Relaxed structures from a DFT study of one Ta atom on free-standing monolayer 1H-WSe2 with one Se vacancy in the upper face

They can include metastable forms and reference structures, such as a clean host or a free molecule. Learned potentials proposed many of the starting structures, and made any amorphous part.

A slab (Se53TaW27, net moment 3 μB), relaxed in r2SCAN+rVV10:
81
Lattice="14.8463 8.5715 0 -14.8463 8.5715 0 0 0 17" pbc="T T F"
Se -0.126 0.509 6.267
Se 1.937 13.936 6.602
Se -1.716 3.047 6.824
Se 1.686 3.049 6.781
Se -11.656 8.56 6.806
Se 5.093 14.187 6.846
Se 4.943 2.867 6.932
Se -0.005 5.828 6.925
Se -8.27 8.553 6.934
Se -6.57 5.675 6.988
Se 6.613 5.716 7.026
Se -3.326 5.759 6.969
Se 3.329 5.771 6.977
Se -4.974 8.575 6.99
Se -1.673 8.603 7.001
Se 1.663 8.597 7.007
Se 4.999 8.555 7.035
Se 3.375 11.311 6.978
Se -6.601 11.431 7.02
Se -0.067 11.413 7.015
Se 6.652 11.364 7.017
Se 9.906 11.371 7.013
Se 8.304 8.548 7.073
Se 11.57 8.484 7.057
Se -3.304 11.465 7.069
Se -4.929 14.264 7.061
Se -1.415 14.446 7.483
W 0.777 15.87 7.604
W -1.476 1.116 8.422
W 1.439 1.172 8.363
W 3.384 15.11 8.405
W 0.002 3.878 8.516
W -9.978 9.503 8.541
W -3.302 3.84 8.62
W 3.273 3.824 8.589
W -8.265 6.637 8.605
W -1.663 6.687 8.637
W 1.651 6.682 8.64
W -6.65 9.496 8.644
W 1.666 12.284 8.576
W 4.982 12.369 8.627
W 6.559 3.788 8.656
W 8.251 6.632 8.726
W -4.961 6.668 8.656
W 4.956 6.661 8.689
W -3.339 9.507 8.679
W -0.006 9.52 8.679
W 3.332 9.492 8.692
W 6.634 9.497 8.719
W 9.978 9.5 8.708
W -4.98 12.37 8.736
W 8.275 12.355 8.676
W -1.666 12.295 8.809
W -3.396 15.144 8.849
Ta -0.723 15.948 9.602
Se 1.472 14.435 9.913
Se -11.796 8.547 10.018
Se 1.567 2.836 10.22
Se -1.573 2.872 10.205
Se -4.894 2.856 10.34
Se -6.624 5.715 10.309
Se -3.299 5.717 10.311
Se -0.006 5.707 10.27
Se 3.274 5.681 10.308
Se -5.011 8.549 10.329
Se -8.368 8.552 10.254
Se -1.667 8.555 10.332
Se 1.651 8.551 10.338
Se 11.846 8.61 10.341
Se -9.978 11.357 10.257
Se -6.675 11.374 10.337
Se 3.312 11.448 10.304
Se 6.607 11.435 10.342
Se 4.891 14.305 10.259
Se 6.56 5.667 10.358
Se 4.967 8.55 10.376
Se 8.311 8.559 10.383
Se -3.372 11.327 10.403
Se 0.061 11.402 10.365
Se 9.785 5.659 10.468
Se -1.922 14.021 10.733

A slab (Se53TaW27, net moment 3 μB), relaxed in r2SCAN+rVV10:
81
Lattice="14.8463 8.5715 0 -14.8463 8.5715 0 0 0 17" pbc="T T F"
Se 11.538 9.117 6.251
Se -1.364 13.99 6.424
Se 0.004 17.083 6.448
Se -1.586 3.15 6.538
Se 1.697 2.841 6.672
Se 0.047 5.857 6.735
Se -11.539 8.539 6.716
Se 1.794 14.187 6.664
Se -4.992 2.959 6.752
Se -6.596 5.71 6.841
Se 3.317 5.718 6.827
Se -3.305 5.825 6.762
Se -8.258 8.534 6.816
Se -4.955 8.598 6.849
Se -1.642 8.643 6.843
Se -9.887 11.391 6.818
Se 0.069 11.354 6.832
Se 5.008 14.207 6.821
Se 6.561 5.649 6.874
Se 5.032 8.55 6.928
Se 1.72 8.606 6.854
Se 6.644 11.328 6.899
Se -6.6 11.437 6.946
Se 3.37 11.377 6.872
Se -3.368 11.458 6.905
Se 8.328 8.421 6.986
Se 9.999 5.795 7.276
Ta 12.379 7.277 7.578
W -1.489 1.202 8.056
W 0.142 15.229 8.187
W 0.054 3.892 8.306
W -13.339 9.427 8.251
W 3.271 3.756 8.435
W -3.259 3.882 8.361
W -1.629 6.704 8.446
W 10.092 9.645 8.408
W -1.617 12.327 8.441
W 3.301 15.205 8.409
W -6.567 3.802 8.512
W -8.254 6.641 8.497
W -4.938 6.682 8.489
W 1.663 6.689 8.479
W -9.947 9.474 8.453
W -6.646 9.458 8.521
W -3.307 9.541 8.536
W 0.048 9.522 8.524
W 4.998 12.34 8.537
W 1.687 12.393 8.474
W 6.516 3.763 8.571
W 4.928 6.615 8.556
W 3.35 9.506 8.563
W 6.706 9.45 8.59
W 8.046 6.446 8.71
W -4.998 12.313 8.71
W 10.637 6.926 9.436
Se -1.733 14.469 9.846
Se -1.533 2.91 9.939
Se 1.542 2.717 9.983
Se -11.74 8.549 10.023
Se 11.974 8.897 10
Se -4.83 2.902 10.114
Se -3.255 5.711 10.104
Se 0.01 5.698 10.085
Se 4.919 14.285 10.147
Se 1.588 14.382 10.071
Se 3.22 5.632 10.152
Se -6.582 5.712 10.164
Se -8.335 8.519 10.165
Se -4.957 8.548 10.185
Se 5.002 8.534 10.234
Se 8.585 8.469 10.233
Se -1.629 8.56 10.165
Se 1.676 8.553 10.2
Se -10.02 11.331 10.158
Se -6.732 11.26 10.235
Se -3.211 11.42 10.227
Se 3.311 11.446 10.192
Se 6.673 11.389 10.216
Se 0.031 11.468 10.153
Se 6.378 5.59 10.334
Se -5.386 13.845 10.749
